Relaxed point defects in C (R-3m)

Each is one defect in a periodic cell, named by the atoms that it adds and removes. Nearby atoms may have rearranged, and its site needn't be the most stable one. Unless it was free, the lattice is the bulk crystal's, which may come from another functional.

Cu in place of one C atom (C59Cu, charge -1, atomic moments summing to 1.2 μB), loosely relaxed in r2SCAN+rVV10:
60
Lattice="-4.5752 -7.9244 0 -9.1504 0 0 -4.5752 -2.6415 -8.1698" pbc="T T T"
C -9.795 -6.629 -7.203
C -8.37 -6.575 -7.179
C -10.594 -5.469 -7.189
C -7.729 -5.345 -7.172
C -9.926 -4.163 -7.105
C -8.515 -4.135 -7.137
C -11.923 -5.502 -6.645
C -10.161 -7.782 -6.414
C -7.872 -7.658 -6.367
C -6.544 -5.152 -6.398
C -7.789 -3.167 -6.386
C -10.624 -3.134 -6.384
C -8.976 -8.447 -5.913
C -12.236 -6.604 -5.855
Cu -12.387 -3.829 -5.918
C -6.571 -3.797 -5.879
C -11.342 -7.699 -5.715
C -6.729 -7.416 -5.599
C -6.077 -6.185 -5.607
C -8.457 -2.258 -5.601
C -9.877 -2.246 -5.612
C -8.936 -9.218 -4.623
C -12.988 -6.479 -4.588
C -6.111 -3.543 -4.64
C -11.519 -8.299 -4.396
C -3.617 -2.729 -4.419
C -6.516 -8.1 -4.307
C -5.269 -5.987 -4.326
C -7.867 -1.688 -4.339
C -10.349 -1.586 -4.327
C -10.278 -9.03 -3.803
C -5.344 -4.527 -3.793
C -6.601 -2.432 -3.775
C -7.779 -8.75 -3.686
C -3.97 -3.933 -3.72
C -11.611 -2.173 -3.651
C -12.19 -7.16 -3.644
C -9.096 -1.669 -3.485
C -5.988 -7 -3.441
C -9.812 -8.345 -2.553
C -12.169 -4.205 -2.636
C -8.417 -8.26 -2.491
C -6.099 -4.342 -2.484
C -6.798 -3.13 -2.485
C -11.395 -3.027 -2.505
C -11.749 -6.756 -2.393
C -6.502 -6.738 -2.211
C -9.091 -2.22 -2.248
C -11.732 -5.365 -1.94
C -10.555 -7.398 -1.839
C -7.712 -7.393 -1.689
C -6.527 -5.379 -1.687
C -10.27 -2.912 -1.733
C -7.933 -2.942 -1.719
C -10.576 -5.219 -1.078
C -9.859 -6.462 -1.019
C -9.855 -4.025 -0.979
C -8.452 -6.462 -0.927
C -7.711 -5.225 -0.902
C -8.409 -4.022 -0.924

Cu in place of one C atom (C59Cu, charge +1), relaxed in r2SCAN+rVV10:
60
Lattice="-4.5752 -7.9244 0 -9.1504 0 0 -4.5752 -2.6415 -8.1698" pbc="T T T"
C -9.893 -6.5 -7.26
C -8.441 -6.496 -7.234
C -10.593 -5.279 -7.242
C -7.747 -5.283 -7.212
C -9.869 -4.027 -7.234
C -8.47 -4.032 -7.214
C -10.352 -7.587 -6.456
C -7.992 -7.59 -6.439
C -11.767 -5.136 -6.446
C -6.605 -5.147 -6.371
C -10.585 -3.094 -6.428
C -7.778 -3.114 -6.377
C -9.171 -8.297 -5.941
C -11.785 -3.771 -5.911
C -6.651 -3.823 -5.778
C -6.846 -7.455 -5.666
C -11.499 -7.436 -5.697
C -12.211 -6.21 -5.691
C -9.894 -2.169 -5.664
C -6.15 -6.235 -5.637
C -8.479 -2.186 -5.633
C -9.174 -8.857 -4.71
C -12.266 -3.494 -4.679
C -6.186 -3.56 -4.512
C -11.694 -8.163 -4.408
C -6.649 -8.189 -4.381
C -12.933 -6.033 -4.388
C -5.396 -6.045 -4.364
C -10.426 -1.631 -4.376
C -7.937 -1.627 -4.362
C -10.403 -8.905 -3.868
C -5.366 -4.578 -3.861
C -7.936 -8.942 -3.842
C -12.944 -4.539 -3.831
C -11.713 -2.384 -3.822
C -6.657 -2.335 -3.755
C -12.233 -7.056 -3.547
C -6.073 -7.098 -3.505
C -9.181 -1.7 -3.527
C -9.869 -8.376 -2.575
C -8.467 -8.4 -2.56
C -12.23 -4.342 -2.504
C -11.505 -3.12 -2.526
C -11.769 -6.798 -2.304
C -6.702 -2.779 -2.324
C -9.164 -2.312 -2.324
C -6.514 -6.87 -2.235
Cu -5.351 -4.081 -1.899
C -10.574 -7.481 -1.789
C -7.756 -7.514 -1.774
C -11.745 -5.434 -1.769
C -10.319 -3.017 -1.815
C -7.951 -2.899 -1.745
C -6.423 -5.583 -1.605
C -9.85 -6.553 -0.993
C -8.458 -6.55 -1.009
C -10.557 -5.299 -1.001
C -7.673 -5.32 -0.987
C -9.825 -4.103 -1.031
C -8.375 -4.065 -0.999

Cu in place of one C atom (C59Cu, charge -2, atomic moments summing to 0.7 μB), loosely relaxed in r2SCAN+rVV10:
60
Lattice="-4.5752 -7.9244 0 -9.1504 0 0 -4.5752 -2.6415 -8.1698" pbc="T T T"
C -9.8 -6.627 -7.194
C -8.375 -6.567 -7.173
C -10.608 -5.47 -7.19
C -7.73 -5.338 -7.167
C -9.935 -4.163 -7.096
C -8.526 -4.134 -7.131
C -11.933 -5.512 -6.658
C -10.16 -7.788 -6.411
C -7.886 -7.655 -6.358
C -6.529 -5.139 -6.42
C -7.798 -3.171 -6.373
C -10.633 -3.144 -6.365
C -8.978 -8.467 -5.938
C -12.245 -6.63 -5.872
Cu -12.38 -3.856 -5.88
C -6.576 -3.797 -5.872
C -11.367 -7.72 -5.743
C -6.725 -7.412 -5.61
C -6.088 -6.177 -5.612
C -9.887 -2.254 -5.594
C -8.468 -2.264 -5.587
C -8.942 -9.212 -4.635
C -12.985 -6.479 -4.59
C -6.112 -3.533 -4.637
C -11.525 -8.294 -4.406
C -3.637 -2.732 -4.403
C -6.523 -8.096 -4.314
C -5.271 -5.985 -4.332
C -7.876 -1.686 -4.331
C -10.361 -1.589 -4.315
C -10.282 -9.019 -3.811
C -5.353 -4.524 -3.794
C -6.608 -2.429 -3.775
C -7.786 -8.749 -3.694
C -3.976 -3.94 -3.713
C -12.203 -7.16 -3.645
C -11.627 -2.174 -3.641
C -9.104 -1.666 -3.478
C -5.984 -7 -3.447
C -9.818 -8.333 -2.562
C -12.173 -4.206 -2.627
C -8.424 -8.249 -2.504
C -6.105 -4.336 -2.482
C -6.802 -3.122 -2.48
C -11.405 -3.027 -2.491
C -11.762 -6.757 -2.383
C -6.504 -6.737 -2.216
C -9.099 -2.217 -2.238
C -11.74 -5.372 -1.932
C -10.565 -7.396 -1.837
C -7.714 -7.391 -1.694
C -6.53 -5.379 -1.69
C -10.272 -2.913 -1.724
C -7.939 -2.941 -1.715
C -10.581 -5.225 -1.07
C -9.862 -6.464 -1.015
C -9.859 -4.032 -0.977
C -8.454 -6.462 -0.929
C -7.713 -5.226 -0.903
C -8.412 -4.022 -0.92

Cu in place of one C atom (C59Cu, atomic moments summing to 1.9 μB), loosely relaxed in r2SCAN+rVV10:
60
Lattice="-4.5752 -7.9244 0 -9.1504 0 0 -4.5752 -2.6415 -8.1698" pbc="T T T"
C -9.888 -6.5 -7.253
C -8.436 -6.501 -7.234
C -10.585 -5.28 -7.235
C -7.742 -5.287 -7.228
C -9.867 -4.025 -7.237
C -8.471 -4.035 -7.226
C -10.344 -7.587 -6.447
C -7.982 -7.593 -6.441
C -11.752 -5.135 -6.439
C -6.59 -5.145 -6.406
C -10.58 -3.084 -6.439
C -7.777 -3.113 -6.398
C -9.164 -8.295 -5.929
C -11.768 -3.762 -5.914
C -6.622 -3.795 -5.843
C -11.491 -7.439 -5.69
C -6.838 -7.448 -5.669
C -12.193 -6.211 -5.684
C -6.132 -6.231 -5.669
C -9.883 -2.163 -5.665
C -8.474 -2.185 -5.644
C -9.165 -8.857 -4.702
C -12.235 -3.489 -4.678
C -6.135 -3.54 -4.591
C -11.692 -8.174 -4.402
C -6.636 -8.168 -4.368
C -12.919 -6.035 -4.395
C -5.383 -6.024 -4.396
C -10.412 -1.621 -4.369
C -7.931 -1.642 -4.363
C -5.315 -4.553 -3.98
C -10.402 -8.916 -3.856
C -12.93 -4.53 -3.854
C -7.927 -8.929 -3.835
C -11.701 -2.376 -3.816
C -6.631 -2.368 -3.77
C -12.238 -7.062 -3.549
C -6.063 -7.055 -3.5
C -9.169 -1.71 -3.519
C -9.877 -8.369 -2.57
C -8.471 -8.379 -2.556
C -12.269 -4.329 -2.49
C -11.509 -3.119 -2.517
C -6.747 -2.905 -2.372
C -11.79 -6.798 -2.304
C -9.163 -2.334 -2.324
C -6.546 -6.796 -2.235
Cu -5.305 -4.088 -1.856
C -10.594 -7.482 -1.788
C -7.778 -7.477 -1.775
C -11.774 -5.432 -1.77
C -10.334 -3.018 -1.795
C -7.961 -2.983 -1.771
C -6.453 -5.56 -1.509
C -9.888 -6.557 -0.977
C -8.495 -6.56 -0.968
C -10.602 -5.304 -0.975
C -9.86 -4.11 -1.001
C -7.722 -5.334 -0.904
C -8.42 -4.105 -0.947

Cu in place of one C atom (C59Cu, charge +3), loosely relaxed in r2SCAN+rVV10:
60
Lattice="-4.5752 -7.9244 0 -9.1504 0 0 -4.5752 -2.6415 -8.1698" pbc="T T T"
C -9.889 -6.498 -7.258
C -8.441 -6.492 -7.241
C -10.587 -5.272 -7.238
C -7.746 -5.281 -7.247
C -9.867 -4.022 -7.244
C -8.47 -4.029 -7.248
C -10.343 -7.59 -6.446
C -7.984 -7.579 -6.427
C -11.759 -5.13 -6.435
C -6.593 -5.14 -6.418
C -10.57 -3.084 -6.42
C -7.766 -3.106 -6.42
C -9.157 -8.284 -5.926
C -11.761 -3.764 -5.904
C -6.642 -3.817 -5.848
C -11.485 -7.439 -5.677
C -6.834 -7.441 -5.657
C -12.196 -6.206 -5.677
C -6.136 -6.218 -5.658
C -9.874 -2.16 -5.658
C -8.455 -2.188 -5.645
C -9.146 -8.836 -4.684
C -12.222 -3.478 -4.665
C -6.118 -3.531 -4.602
C -11.676 -8.167 -4.384
C -6.627 -8.15 -4.356
C -12.912 -6.026 -4.379
C -5.379 -6.014 -4.388
C -10.397 -1.627 -4.36
C -7.918 -1.634 -4.363
C -5.31 -4.532 -3.975
C -10.38 -8.903 -3.845
C -7.908 -8.913 -3.817
C -12.909 -4.523 -3.832
C -11.686 -2.364 -3.804
C -6.593 -2.362 -3.799
C -12.234 -7.058 -3.532
C -6.083 -7.023 -3.497
C -9.146 -1.726 -3.524
C -9.873 -8.365 -2.546
C -8.456 -8.387 -2.532
C -12.217 -4.332 -2.485
C -11.489 -3.1 -2.502
C -6.737 -2.94 -2.43
C -11.78 -6.8 -2.281
C -9.137 -2.318 -2.296
C -6.541 -6.787 -2.224
Cu -5.293 -4.096 -1.898
C -10.585 -7.477 -1.759
C -7.761 -7.487 -1.758
C -10.307 -3.004 -1.773
C -7.945 -3.015 -1.788
C -11.754 -5.436 -1.747
C -6.419 -5.554 -1.489
C -9.841 -4.103 -0.982
C -8.404 -4.12 -0.969
C -9.873 -6.553 -0.944
C -8.47 -6.568 -0.939
C -10.573 -5.303 -0.947
C -7.711 -5.348 -0.9

Cu in place of one C atom (C59Cu, charge +2, atomic moments summing to 0.7 μB), loosely relaxed in r2SCAN+rVV10:
60
Lattice="-4.5752 -7.9244 0 -9.1504 0 0 -4.5752 -2.6415 -8.1698" pbc="T T T"
C -9.887 -6.496 -7.259
C -8.437 -6.492 -7.236
C -10.586 -5.272 -7.238
C -7.742 -5.281 -7.231
C -9.862 -4.022 -7.236
C -8.466 -4.028 -7.23
C -10.345 -7.588 -6.453
C -7.983 -7.581 -6.428
C -11.76 -5.131 -6.439
C -6.594 -5.142 -6.398
C -10.568 -3.085 -6.417
C -7.764 -3.112 -6.395
C -9.16 -8.289 -5.934
C -11.764 -3.766 -5.904
C -6.642 -3.823 -5.808
C -11.486 -7.437 -5.686
C -6.833 -7.446 -5.66
C -12.196 -6.207 -5.681
C -6.135 -6.224 -5.65
C -9.873 -2.162 -5.655
C -8.456 -2.189 -5.632
C -9.151 -8.844 -4.698
C -12.232 -3.484 -4.667
C -6.139 -3.549 -4.553
C -11.68 -8.162 -4.392
C -6.63 -8.169 -4.367
C -12.915 -6.027 -4.382
C -5.382 -6.028 -4.379
C -10.404 -1.627 -4.363
C -7.92 -1.629 -4.356
C -10.385 -8.902 -3.86
C -5.326 -4.557 -3.927
C -7.915 -8.924 -3.828
C -12.917 -4.529 -3.827
C -11.693 -2.371 -3.806
C -6.615 -2.348 -3.775
C -12.23 -7.055 -3.538
C -6.081 -7.052 -3.5
C -9.156 -1.706 -3.518
C -9.868 -8.367 -2.563
C -8.46 -8.391 -2.545
C -12.214 -4.335 -2.489
C -11.487 -3.108 -2.509
C -6.73 -2.865 -2.38
C -11.773 -6.8 -2.291
C -9.147 -2.307 -2.304
C -6.53 -6.818 -2.228
Cu -5.304 -4.087 -1.882
C -10.577 -7.479 -1.774
C -7.758 -7.497 -1.764
C -11.745 -5.435 -1.753
C -10.306 -3.008 -1.787
C -7.944 -2.955 -1.762
C -6.42 -5.559 -1.542
C -9.859 -6.556 -0.964
C -8.462 -6.561 -0.966
C -10.561 -5.303 -0.969
C -9.829 -4.103 -0.999
C -8.386 -4.099 -0.977
C -7.691 -5.334 -0.932

Ga in place of one C atom (C59Ga, charge -1), loosely relaxed in r2SCAN+rVV10:
60
Lattice="-4.5752 -7.9244 0 -9.1504 0 0 -4.5752 -2.6415 -8.1698" pbc="T T T"
C -9.88 -6.478 -7.242
C -8.432 -6.488 -7.228
C -10.582 -5.262 -7.229
C -7.736 -5.273 -7.221
C -9.864 -4.009 -7.23
C -8.468 -4.023 -7.217
C -10.342 -7.567 -6.445
C -7.978 -7.583 -6.448
C -11.747 -5.117 -6.438
C -6.59 -5.133 -6.401
C -10.582 -3.064 -6.441
C -7.774 -3.101 -6.393
C -9.163 -8.286 -5.94
C -6.605 -3.766 -5.854
C -11.759 -3.748 -5.909
C -11.491 -7.418 -5.69
C -6.835 -7.438 -5.667
C -12.194 -6.192 -5.682
C -6.132 -6.223 -5.661
C -9.88 -2.142 -5.667
C -8.475 -2.165 -5.649
C -9.167 -8.864 -4.722
C -12.207 -3.504 -4.657
C -6.122 -3.526 -4.603
C -11.699 -8.16 -4.412
C -6.639 -8.167 -4.365
C -12.922 -6.015 -4.396
C -5.39 -6.015 -4.387
C -10.412 -1.606 -4.366
C -7.927 -1.624 -4.372
C -10.406 -8.911 -3.88
C -12.927 -4.524 -3.859
C -5.333 -4.549 -3.947
C -7.934 -8.944 -3.848
C -11.692 -2.382 -3.804
C -6.638 -2.343 -3.779
C -12.253 -7.053 -3.551
C -6.055 -7.07 -3.475
C -9.165 -1.696 -3.525
C -9.884 -8.371 -2.6
C -8.484 -8.397 -2.578
C -11.515 -3.114 -2.493
C -12.434 -4.273 -2.377
C -6.735 -2.844 -2.355
C -9.157 -2.381 -2.374
C -11.789 -6.779 -2.311
C -6.517 -6.864 -2.192
Ga -5.334 -4.159 -1.941
C -10.596 -7.489 -1.813
C -7.782 -7.522 -1.781
C -11.771 -5.431 -1.756
C -10.325 -3.056 -1.835
C -7.954 -2.999 -1.792
C -6.416 -5.654 -1.395
C -9.883 -6.578 -1.008
C -8.498 -6.593 -0.996
C -10.603 -5.322 -0.999
C -9.827 -4.136 -1.004
C -7.695 -5.385 -0.883
C -8.411 -4.126 -0.939

Ga in place of one C atom (C59Ga, charge +1), relaxed in r2SCAN+rVV10:
60
Lattice="-4.5752 -7.9244 0 -9.1504 0 0 -4.5752 -2.6415 -8.1698" pbc="T T T"
C -9.888 -6.486 -7.253
C -8.436 -6.491 -7.235
C -10.581 -5.264 -7.226
C -7.749 -5.277 -7.233
C -9.871 -4.015 -7.234
C -8.474 -4.026 -7.23
C -7.981 -7.593 -6.453
C -10.345 -7.578 -6.449
C -11.751 -5.118 -6.419
C -6.597 -5.141 -6.404
C -10.585 -3.075 -6.422
C -7.777 -3.109 -6.399
C -9.158 -8.288 -5.941
C -11.767 -3.759 -5.888
C -6.632 -3.805 -5.839
C -6.827 -7.451 -5.681
C -11.484 -7.423 -5.681
C -12.188 -6.19 -5.664
C -6.126 -6.238 -5.681
C -9.883 -2.159 -5.656
C -8.464 -2.178 -5.644
C -9.153 -8.852 -4.708
C -12.223 -3.504 -4.634
C -6.132 -3.54 -4.587
C -11.683 -8.156 -4.4
C -6.624 -8.174 -4.379
C -12.9 -6.01 -4.368
C -5.407 -6.023 -4.399
C -10.405 -1.615 -4.363
C -7.91 -1.629 -4.367
C -5.336 -4.563 -3.971
C -10.388 -8.899 -3.868
C -7.918 -8.934 -3.84
C -12.926 -4.529 -3.811
C -11.692 -2.378 -3.79
C -6.612 -2.34 -3.776
C -6.056 -7.069 -3.499
C -12.223 -7.04 -3.538
C -9.152 -1.695 -3.526
C -9.864 -8.362 -2.579
C -8.455 -8.384 -2.565
C -11.504 -3.1 -2.481
C -12.412 -4.272 -2.352
C -6.705 -2.83 -2.354
C -9.137 -2.365 -2.36
C -11.765 -6.773 -2.285
C -6.491 -6.856 -2.212
C -10.57 -7.48 -1.786
C -7.747 -7.51 -1.776
Ga -5.273 -4.087 -1.814
C -10.308 -3.038 -1.825
C -7.926 -2.967 -1.781
C -11.75 -5.427 -1.74
C -6.393 -5.616 -1.483
C -9.853 -6.563 -0.987
C -8.461 -6.57 -0.993
C -10.567 -5.309 -0.973
C -9.813 -4.118 -0.997
C -7.685 -5.353 -0.933
C -8.382 -4.103 -0.95

Ga in place of one C atom (C59Ga, atomic moments summing to 0.6 μB), relaxed in r2SCAN+rVV10:
60
Lattice="-4.5752 -7.9244 0 -9.1504 0 0 -4.5752 -2.6415 -8.1698" pbc="T T T"
C -10.587 -5.318 -7.273
C -9.842 -4.022 -7.271
C -9.837 -6.502 -7.18
C -8.397 -6.521 -7.172
C -7.703 -5.316 -7.172
C -8.44 -4.079 -7.18
C -11.892 -5.308 -6.679
C -10.502 -2.893 -6.683
C -10.293 -7.596 -6.386
C -7.935 -7.607 -6.383
C -6.531 -5.173 -6.382
Ga -12.315 -3.456 -6.386
C -7.721 -3.138 -6.385
C -9.115 -8.305 -5.863
C -6.517 -3.799 -5.868
C -12.195 -6.268 -5.715
C -9.824 -2.144 -5.719
C -11.433 -7.454 -5.626
C -6.793 -7.458 -5.617
C -6.095 -6.235 -5.61
C -8.416 -2.221 -5.623
C -9.118 -8.845 -4.624
C -6.047 -3.527 -4.628
C -12.456 -3.376 -4.535
C -12.91 -6.037 -4.384
C -10.382 -1.637 -4.385
C -11.64 -8.18 -4.344
C -6.591 -8.193 -4.327
C -5.355 -6.044 -4.325
C -7.886 -1.673 -4.345
C -10.359 -8.928 -3.782
C -7.879 -8.91 -3.759
C -5.382 -4.573 -3.761
C -6.596 -2.412 -3.785
C -12.924 -4.525 -3.749
C -11.703 -2.388 -3.749
C -12.199 -7.057 -3.517
C -6.023 -7.088 -3.466
C -9.139 -1.742 -3.516
C -9.83 -8.384 -2.494
C -8.418 -8.382 -2.479
C -12.167 -4.358 -2.48
C -6.109 -4.368 -2.489
C -11.466 -3.125 -2.473
C -6.805 -3.142 -2.498
C -11.736 -6.789 -2.275
C -9.14 -2.288 -2.277
C -6.513 -6.807 -2.237
C -7.958 -2.99 -1.752
C -10.538 -7.464 -1.746
C -7.714 -7.473 -1.71
C -11.721 -5.427 -1.728
C -6.539 -5.434 -1.716
C -10.312 -2.981 -1.727
C -9.829 -6.533 -0.936
C -8.429 -6.537 -0.916
C -10.55 -5.282 -0.934
C -7.705 -5.28 -0.921
C -9.852 -4.07 -0.936
C -8.407 -4.07 -0.941

Ga in place of one C atom (C59Ga, charge +3, atomic moments summing to 1.2 μB), relaxed in r2SCAN+rVV10:
60
Lattice="-4.5752 -7.9244 0 -9.1504 0 0 -4.5752 -2.6415 -8.1698" pbc="T T T"
C -9.909 -6.497 -7.3
C -8.451 -6.49 -7.255
C -7.764 -5.279 -7.261
C -8.488 -4.026 -7.253
C -10.599 -5.262 -7.24
C -9.885 -4.015 -7.247
C -10.361 -7.592 -6.473
C -8 -7.592 -6.461
C -11.766 -5.12 -6.427
C -6.612 -5.148 -6.427
C -10.592 -3.084 -6.417
C -7.786 -3.11 -6.421
C -9.175 -8.288 -5.958
C -11.776 -3.764 -5.885
C -6.67 -3.827 -5.848
C -6.842 -7.459 -5.694
C -11.497 -7.435 -5.692
C -12.192 -6.196 -5.669
C -6.135 -6.245 -5.705
C -9.891 -2.165 -5.655
C -8.47 -2.192 -5.646
C -9.164 -8.844 -4.71
C -6.153 -3.555 -4.59
C -12.237 -3.497 -4.636
C -11.688 -8.164 -4.403
C -6.636 -8.168 -4.385
C -12.905 -6.021 -4.375
C -5.396 -6.027 -4.437
C -10.411 -1.624 -4.361
C -7.915 -1.645 -4.367
C -5.328 -4.571 -4.052
C -10.395 -8.902 -3.869
C -7.925 -8.925 -3.845
C -12.956 -4.531 -3.806
C -11.7 -2.374 -3.794
C -6.611 -2.352 -3.782
C -12.233 -7.052 -3.541
C -6.072 -7.05 -3.526
C -9.156 -1.727 -3.534
C -9.876 -8.365 -2.576
C -8.458 -8.377 -2.57
C -11.514 -3.102 -2.485
C -12.398 -4.284 -2.367
C -6.704 -2.857 -2.37
C -11.783 -6.789 -2.283
C -9.147 -2.366 -2.331
C -6.506 -6.828 -2.234
C -10.586 -7.485 -1.782
C -7.754 -7.495 -1.789
C -10.319 -3.033 -1.8
C -7.949 -2.991 -1.783
C -11.764 -5.438 -1.744
Ga -5.254 -4.043 -1.643
C -6.403 -5.599 -1.508
C -9.867 -6.562 -0.983
C -8.469 -6.566 -0.99
C -10.581 -5.316 -0.966
C -9.835 -4.121 -0.993
C -8.397 -4.112 -0.953
C -7.698 -5.356 -0.922

Ga in place of one C atom (C59Ga, charge +2, atomic moments summing to 0.6 μB), relaxed in r2SCAN+rVV10:
60
Lattice="-4.5752 -7.9244 0 -9.1504 0 0 -4.5752 -2.6415 -8.1698" pbc="T T T"
C -9.891 -6.487 -7.267
C -8.437 -6.483 -7.241
C -10.585 -5.258 -7.227
C -7.748 -5.272 -7.243
C -9.869 -4.011 -7.231
C -8.473 -4.02 -7.235
C -10.346 -7.581 -6.456
C -7.984 -7.584 -6.446
C -11.753 -5.114 -6.418
C -6.599 -5.14 -6.407
C -10.577 -3.077 -6.405
C -7.775 -3.109 -6.395
C -9.157 -8.286 -5.947
C -11.767 -3.757 -5.878
C -6.654 -3.823 -5.822
C -6.825 -7.454 -5.682
C -11.48 -7.425 -5.682
C -12.181 -6.188 -5.661
C -6.125 -6.24 -5.682
C -9.878 -2.159 -5.642
C -8.458 -2.186 -5.627
C -9.148 -8.845 -4.707
C -6.132 -3.552 -4.566
C -12.23 -3.492 -4.63
C -11.673 -8.155 -4.394
C -6.62 -8.172 -4.378
C -12.892 -6.012 -4.364
C -5.392 -6.024 -4.414
C -10.4 -1.617 -4.352
C -7.902 -1.629 -4.352
C -5.326 -4.572 -3.999
C -10.378 -8.893 -3.864
C -7.912 -8.924 -3.839
C -12.935 -4.527 -3.797
C -11.688 -2.374 -3.784
C -6.6 -2.335 -3.763
C -6.053 -7.063 -3.508
C -12.213 -7.04 -3.533
C -9.146 -1.707 -3.518
C -9.853 -8.355 -2.575
C -8.446 -8.376 -2.564
C -11.497 -3.096 -2.475
C -12.361 -4.282 -2.366
C -11.758 -6.779 -2.276
C -6.695 -2.817 -2.345
C -9.131 -2.353 -2.336
C -6.485 -6.846 -2.218
C -10.562 -7.477 -1.776
C -7.736 -7.498 -1.777
Ga -5.266 -4.063 -1.754
C -10.297 -3.031 -1.807
C -7.92 -2.951 -1.759
C -11.74 -5.429 -1.732
C -6.388 -5.606 -1.503
C -9.842 -6.56 -0.973
C -8.449 -6.561 -0.988
C -10.555 -5.308 -0.961
C -9.808 -4.115 -0.995
C -7.672 -5.343 -0.926
C -8.367 -4.096 -0.946

Cr in place of one C atom (C59Cr, charge +2, atomic moments summing to 1.9 μB), loosely relaxed in r2SCAN+rVV10:
60
Lattice="-4.5752 -7.9244 0 -9.1504 0 0 -4.5752 -2.6415 -8.1698" pbc="T T T"
C -9.883 -6.501 -7.28
C -8.425 -6.499 -7.25
C -10.575 -5.276 -7.25
C -7.734 -5.283 -7.225
C -9.857 -4.025 -7.243
C -8.457 -4.032 -7.225
C -10.341 -7.59 -6.464
C -7.981 -7.59 -6.442
C -11.752 -5.133 -6.449
C -6.585 -5.141 -6.385
C -10.579 -3.084 -6.447
C -7.763 -3.11 -6.393
C -9.161 -8.279 -5.937
C -11.773 -3.763 -5.934
C -6.605 -3.798 -5.832
C -11.492 -7.439 -5.699
C -6.834 -7.444 -5.66
C -12.198 -6.211 -5.697
C -9.89 -2.166 -5.671
C -6.13 -6.229 -5.641
C -8.468 -2.188 -5.643
C -9.17 -8.839 -4.692
C -12.234 -3.496 -4.691
C -6.137 -3.544 -4.567
C -11.691 -8.173 -4.409
C -6.642 -8.172 -4.364
C -12.917 -6.029 -4.398
C -5.392 -6.028 -4.357
C -10.415 -1.621 -4.378
C -7.931 -1.636 -4.365
C -10.405 -8.911 -3.855
C -5.348 -4.554 -3.861
C -12.91 -4.537 -3.876
C -7.93 -8.929 -3.835
C -11.703 -2.378 -3.831
C -6.645 -2.369 -3.769
C -12.23 -7.056 -3.558
C -6.084 -7.058 -3.492
C -9.172 -1.714 -3.527
C -9.884 -8.379 -2.562
C -8.468 -8.396 -2.544
C -12.241 -4.334 -2.515
C -11.506 -3.11 -2.531
C -6.761 -2.943 -2.39
C -11.786 -6.8 -2.302
C -9.171 -2.319 -2.307
C -6.556 -6.816 -2.229
Cr -5.254 -4.119 -1.894
C -10.6 -7.484 -1.78
C -7.779 -7.493 -1.762
C -11.762 -5.439 -1.773
C -10.339 -3.007 -1.794
C -7.978 -2.966 -1.761
C -6.482 -5.53 -1.564
C -9.893 -6.559 -0.971
C -8.496 -6.558 -0.964
C -10.595 -5.303 -0.973
C -9.871 -4.098 -0.99
C -8.433 -4.091 -0.954
C -7.74 -5.331 -0.913

Cr in place of one C atom (C59Cr, atomic moments summing to 1.9 μB), relaxed in r2SCAN+rVV10:
60
Lattice="-4.5752 -7.9244 0 -9.1504 0 0 -4.5752 -2.6415 -8.1698" pbc="T T T"
C -9.879 -6.501 -7.257
C -8.422 -6.502 -7.23
C -10.577 -5.281 -7.241
C -7.728 -5.285 -7.214
C -9.856 -4.025 -7.237
C -8.457 -4.035 -7.214
C -10.338 -7.585 -6.445
C -7.974 -7.59 -6.435
C -11.749 -5.136 -6.447
C -6.575 -5.143 -6.392
C -10.574 -3.085 -6.445
C -7.763 -3.109 -6.391
C -9.159 -8.292 -5.925
C -11.767 -3.761 -5.928
C -6.591 -3.784 -5.838
C -11.489 -7.439 -5.694
C -6.83 -7.443 -5.66
C -12.196 -6.212 -5.695
C -9.881 -2.163 -5.669
C -6.124 -6.225 -5.649
C -8.471 -2.185 -5.644
C -9.167 -8.858 -4.7
C -12.23 -3.495 -4.688
C -6.134 -3.535 -4.583
C -11.691 -8.172 -4.404
C -6.636 -8.174 -4.365
C -12.932 -6.034 -4.403
C -5.382 -6.03 -4.365
C -10.411 -1.621 -4.373
C -7.934 -1.639 -4.361
C -10.407 -8.919 -3.856
C -12.923 -4.53 -3.878
C -5.339 -4.545 -3.872
C -7.929 -8.936 -3.835
C -11.7 -2.38 -3.826
C -6.648 -2.375 -3.768
C -12.239 -7.059 -3.556
C -6.072 -7.065 -3.49
C -9.171 -1.713 -3.517
C -9.883 -8.377 -2.569
C -8.475 -8.393 -2.549
C -12.283 -4.325 -2.492
C -11.509 -3.115 -2.526
C -6.754 -2.952 -2.38
C -11.792 -6.798 -2.312
C -9.169 -2.317 -2.313
C -6.559 -6.807 -2.244
Cr -5.276 -4.125 -1.915
C -10.597 -7.481 -1.793
C -7.782 -7.487 -1.77
C -11.781 -5.434 -1.773
C -10.345 -3.014 -1.802
C -7.971 -2.966 -1.755
C -6.478 -5.523 -1.555
C -9.892 -6.555 -0.987
C -8.497 -6.555 -0.976
C -10.606 -5.301 -0.989
C -9.872 -4.104 -1.004
C -8.433 -4.092 -0.956
C -7.731 -5.324 -0.912
